Relaxed structures: Fm-3m TaN(100) on P63/mmc LiO(10-12)

3 cells of TaN(100) on 1 of LiO(10-12), with [011] along [1-210]; the film is strained by −0.1% and −0.4% in the plane and +0.4% along its normal. The learned potential PET-MAD placed the film on the substrate, for up to three pairs of terminations. DFT then relaxed up to 6 Å on each side of the interface, with the rest of the substrate held and the rest of the film rigid, and the same atoms of each slab alone.

The interface (32 Li, 18 N, 32 O and 18 Ta atoms), relaxed in r2SCAN+rVV10:
100
Lattice="3.1005 0 0 0 9.2752 0 0 0 44.8" pbc="T T F"
O 0.003 1.157 7.111
Li 1.558 5.266 7.336
O 0.01 6.235 7.598
Li 1.544 7.879 7.757
O 3.098 9.116 7.871
Li 1.551 0.949 7.989
Li 0.004 2.794 8.029
O 0.006 4.901 8.368
O 1.555 2.675 9.195
Li 0.003 6.639 9.505
O 1.552 7.758 9.845
Li 3.096 9.221 9.878
O 1.55 1.393 10.012
Li 1.547 4.547 9.968
Li 0 2.482 10.363
O 1.552 6.489 10.691
O 0.002 4.193 11.309
Li 1.55 8.199 11.735
O 0 0.07 12.019
Li 1.55 1.502 12.099
Li 0 6.14 12.099
O 0 2.934 12.18
Li 1.55 4.08 12.464
O 0 8.09 12.91
O 1.55 5.744 13.478
Li 0 0.479 13.924
O 1.55 1.625 14.208
Li 0 3.057 14.289
Li 1.55 7.694 14.289
O 1.55 4.489 14.369
Li 0 5.635 14.653
O 1.55 0.369 15.099
O 0 7.299 15.667
Li 1.55 2.033 16.113
O 0 3.179 16.397
Li 1.55 4.611 16.478
Li 0 9.249 16.478
O 0 6.043 16.559
Li 1.55 7.189 16.843
O 0 1.924 17.288
O 1.55 8.853 17.857
Li 0 3.588 18.302
O 1.55 4.734 18.586
Li 1.55 1.528 18.667
Li 0 6.166 18.667
O 1.55 7.598 18.748
Li 0 8.744 19.032
O 1.55 3.476 19.456
O 3.099 1.04 20.038
Li 1.551 5.038 20.558
Li 1.549 7.735 20.739
Li 3.099 2.908 20.981
O 3.1 6.416 21.047
O 3.099 9.087 20.951
Li 1.549 0.987 21.223
O 0.001 5.038 21.706
O 1.547 2.493 22.242
Li 1.546 4.139 22.927
Li 3.095 6.313 23.012
Li 3.097 2.155 23.184
Li 1.547 9.185 24.2
O 3.092 4.433 24.328
O 3.096 7.504 24.435
O 3.095 1.006 24.638
Ta 3.095 4.29 26.104
Ta 0.017 7.37 26.24
N 1.549 2.86 26.402
Ta 0.004 1.275 26.466
N 1.54 5.797 26.534
N 1.545 8.868 26.587
N 3.053 7.319 28.509
Ta 1.526 2.64 28.605
N 3.085 1.095 28.831
N 0.006 4.244 28.759
Ta 1.505 5.816 28.777
Ta 1.497 8.828 28.766
Ta 0.09 7.301 30.699
N 1.667 2.689 30.799
N 1.669 5.776 30.945
N 1.666 8.833 30.953
Ta 0.127 1.137 31.064
Ta 0.125 4.22 31.062
Ta 1.354 2.648 33.041
Ta 1.354 5.74 33.041
Ta 1.354 8.832 33.041
N 2.897 1.1 33.257
N 2.897 4.192 33.257
N 2.897 7.284 33.257
N 1.408 2.661 35.259
N 1.408 5.753 35.259
N 1.408 8.844 35.259
Ta 2.958 1.112 35.513
Ta 2.958 4.204 35.513
Ta 2.958 7.296 35.513
Ta 1.367 2.636 37.439
Ta 1.367 5.728 37.439
Ta 1.367 8.82 37.439
N 2.919 1.094 37.802
N 2.919 4.186 37.802
N 2.919 7.277 37.802

The strained slab of Fm-3m TaN(100) alone (18 N and 18 Ta atoms), relaxed in r2SCAN+rVV10:
36
Lattice="3.1005 0 0 0 9.2752 0 0 0 25.6" pbc="T T F"
N 1.812 2.869 6.994
N 1.812 5.96 6.994
N 1.812 9.052 6.994
Ta 0.267 1.323 7.391
Ta 0.267 4.415 7.392
Ta 0.266 7.507 7.391
Ta 1.757 2.862 9.316
Ta 1.757 5.954 9.316
Ta 1.757 9.045 9.316
N 0.206 1.317 9.546
N 0.206 4.408 9.546
N 0.207 7.5 9.546
N 1.833 2.898 11.518
N 1.833 5.99 11.518
N 1.833 9.082 11.518
Ta 0.303 1.357 11.869
Ta 0.303 4.449 11.869
Ta 0.303 7.541 11.869
Ta 1.485 2.772 13.816
Ta 1.485 5.864 13.816
Ta 1.485 8.956 13.816
N 3.028 1.224 14.032
N 3.028 4.316 14.032
N 3.028 7.408 14.032
N 1.539 2.785 16.034
N 1.539 5.877 16.034
N 1.539 8.969 16.034
Ta 3.089 1.236 16.288
Ta 3.089 4.328 16.288
Ta 3.089 7.42 16.288
Ta 1.498 2.76 18.214
Ta 1.498 5.852 18.214
Ta 1.498 8.944 18.214
N 3.05 1.218 18.577
N 3.05 4.31 18.577
N 3.05 7.401 18.577
